Relaxed surfaces of HgZn3Se4 (Pmn21)

Miller indices refer to the conventional cell with roughly a = 8.3 Å, b = 7.2 Å, c = 6.8 Å. A slab's termination, or an adsorbate's site, needn't be the most stable one. Unless it was free, the lattice is the bulk crystal's, which may come from another functional.

A (010) slab (4 Hg, 16 Se and 12 Zn atoms), relaxed in r2SCAN+rVV10:
32
Lattice="6.6899 0 0 0 8.1273 0 0 0 25.9384" pbc="T T F"
Se 0.57 4.064 6.877
Se 0.874 0 7.016
Hg 2.962 4.064 7.651
Zn 3.069 0 7.777
Zn 0.161 2.026 8.174
Zn 0.161 6.101 8.174
Se 4.34 1.939 8.367
Se 4.34 6.188 8.367
Se 0.991 2.136 10.507
Se 0.991 5.991 10.507
Zn 3.44 2.032 10.662
Zn 3.44 6.095 10.662
Zn 0.095 4.064 11.692
Se 4.333 4.064 11.683
Hg 0.051 0 11.756
Se 4.095 0 11.878
Se 0.751 4.064 14.061
Zn 3.44 0 14.246
Hg 3.396 4.064 14.182
Se 0.988 0 14.256
Zn 0.095 2.031 15.277
Zn 0.095 6.096 15.277
Se 4.335 1.927 15.431
Se 4.335 6.2 15.431
Se 0.995 2.124 17.571
Se 0.995 6.003 17.571
Zn 3.506 2.038 17.765
Zn 3.506 6.09 17.765
Zn 6.414 4.064 18.162
Hg 6.306 0 18.288
Se 4.219 4.064 18.922
Se 3.915 0 19.061

A (010) slab (4 Hg, 16 Se and 12 Zn atoms), relaxed in r2SCAN+rVV10:
32
Lattice="6.6899 0 0 0 8.1273 0 0 0 25.9808" pbc="T T F"
Se 0.862 2.149 6.871
Se 0.862 5.978 6.871
Zn 3.034 2.053 7.712
Zn 3.034 6.074 7.712
Se 4.311 4.064 8.115
Hg 0.196 0 8.197
Zn 0.15 4.064 8.167
Se 4.122 0 8.381
Se 0.727 4.064 10.573
Zn 3.414 0 10.738
Hg 3.375 4.064 10.667
Se 0.968 0 10.778
Zn 0.095 2.034 11.809
Zn 0.095 6.093 11.809
Se 4.336 1.928 11.899
Se 4.336 6.2 11.899
Se 0.991 2.136 14.081
Se 0.991 5.991 14.081
Zn 3.44 2.03 14.172
Zn 3.44 6.098 14.172
Zn 0.069 4.064 15.243
Se 4.313 4.064 15.203
Hg 0.03 0 15.314
Se 4.072 0 15.408
Se 0.777 4.064 17.599
Zn 3.495 0 17.814
Hg 3.541 4.064 17.783
Se 0.967 0 17.866
Zn 6.379 2.01 18.268
Zn 6.379 6.117 18.268
Se 4.207 1.914 19.109
Se 4.207 6.213 19.109

A (100) slab (4 Hg, 16 Se and 12 Zn atoms), relaxed in r2SCAN+rVV10 with the first 16 atoms held:
32
Lattice="6.6899 0 0 0 7.0309 0 0 0 28.4735" pbc="T T F"
Zn 3.368 1.223 11.134
Se 0.925 1.33 11.134
Se 4.034 5.899 11.134
Hg 6.678 5.87 11.134
Se 4.281 2.405 13.055
Zn 0.037 2.36 13.17
Zn 3.382 4.671 13.161
Se 0.936 4.626 13.276
Se 0.689 1.132 15.197
Hg 3.333 1.161 15.197
Se 4.27 5.701 15.197
Zn 0.023 5.808 15.197
Se 0.936 4.626 17.118
Zn 0.037 2.36 17.225
Zn 3.382 4.671 17.233
Se 4.281 2.405 17.34
Se 0.593 1.272 6.969
Se 4.242 5.557 6.961
Hg 3.03 0.713 7.495
Zn 6.425 6.189 7.598
Se 0.938 4.626 8.965
Zn 0.02 2.341 9.075
Zn 3.415 4.678 9.069
Se 4.254 2.383 9.188
Se 0.939 1.302 19.237
Se 4.061 5.912 19.24
Zn 3.418 1.278 19.35
Hg 0.051 5.785 19.377
Zn 6.498 2.771 20.773
Zn 3.112 4.316 20.79
Se 4.249 2.317 21.376
Se 0.915 4.698 21.605

A (120) slab (8 Hg, 32 Se and 24 Zn atoms), relaxed in r2SCAN+rVV10:
64
Lattice="6.6899 0 0 0 17.71 0 0 0 26.4151" pbc="T T F"
Se 0.918 15.285 7.012
Se 4.28 0.053 7.225
Se 0.943 4.475 7.619
Zn 3.143 15.736 7.649
Zn 6.511 17.22 7.813
Se 3.997 7.122 8.031
Zn 3.128 4.943 8.392
Se 0.619 11.53 8.407
Hg 6.454 6.568 8.524
Zn 0.173 13.878 8.862
Se 4.355 14.095 8.932
Hg 3.019 11.838 9.14
Zn 3.45 0.91 9.332
Se 0.979 1.001 9.314
Zn 0.094 3.278 9.543
Se 4.313 3.206 9.567
Zn 3.409 7.924 10.236
Se 0.957 8.019 10.395
Zn 0.088 10.342 10.442
Se 4.329 10.166 10.659
Se 0.998 14.766 11.026
Zn 3.456 14.92 11.074
Hg 0.062 17.236 11.345
Se 4.096 17.278 11.332
Se 0.741 4.189 11.759
Hg 3.393 4.188 11.901
Se 4.331 6.665 12.129
Zn 0.097 6.545 12.159
Se 0.994 11.26 12.545
Zn 3.443 11.148 12.725
Se 4.34 13.441 12.813
Zn 0.102 13.499 12.906
Zn 3.447 0.482 13.509
Se 0.995 0.54 13.602
Zn 0.098 2.832 13.69
Se 4.339 2.721 13.87
Se 0.986 7.315 14.286
Zn 3.442 7.435 14.256
Hg 0.048 9.792 14.514
Se 4.086 9.791 14.656
Se 0.751 14.412 15.083
Hg 3.406 14.454 15.07
Zn 0.111 16.77 15.341
Se 4.343 16.924 15.389
Se 0.984 3.814 15.756
Zn 3.433 3.638 15.973
Se 4.302 5.961 16.02
Zn 0.064 6.056 16.179
Se 0.968 10.774 16.848
Zn 3.439 10.703 16.872
Se 4.324 12.979 17.101
Zn 0.105 13.071 17.083
Hg 6.364 2.143 17.275
Se 1.01 17.595 17.483
Zn 3.518 0.103 17.553
Hg 3.109 7.412 17.891
Se 3.964 2.451 18.008
Zn 6.473 9.037 18.023
Se 0.652 6.858 18.384
Zn 3.166 14.47 18.603
Se 4.288 9.505 18.796
Zn 6.488 15.955 18.767
Se 0.935 13.927 19.19
Se 4.263 16.405 19.403

A (110) slab (4 Hg, 16 Se and 12 Zn atoms), relaxed in r2SCAN+rVV10:
32
Lattice="6.6899 0 0 0 10.7464 0 0 0 23.8721" pbc="T T F"
Se 3.981 10.111 6.981
Se 0.963 7.415 7.43
Hg 6.402 9.633 7.59
Zn 3.142 8.142 7.987
Se 4.263 3.144 8.246
Zn 3.502 0.921 8.803
Se 0.998 0.83 8.953
Zn 6.465 2.883 8.985
Se 4.332 6.781 9.58
Zn 0.111 6.889 9.639
Zn 3.462 4.495 10.068
Se 0.993 4.639 10.067
Se 4.361 0.152 10.981
Zn 0.132 10.731 11.096
Hg 3.425 8.45 11.442
Se 0.761 8.389 11.492
Hg 0.08 3.823 12.43
Se 4.106 3.884 12.38
Zn 3.477 1.542 12.777
Se 1.016 1.374 12.891
Se 4.338 7.634 13.805
Zn 0.117 7.778 13.804
Zn 3.456 5.385 14.234
Se 0.987 5.493 14.292
Se 4.343 0.696 14.919
Zn 3.12 9.391 14.887
Zn 0.157 0.606 15.069
Se 0.918 9.129 15.626
Zn 6.487 4.131 15.885
Hg 3.057 2.641 16.282
Se 4.308 4.858 16.442
Se 0.636 2.162 16.892
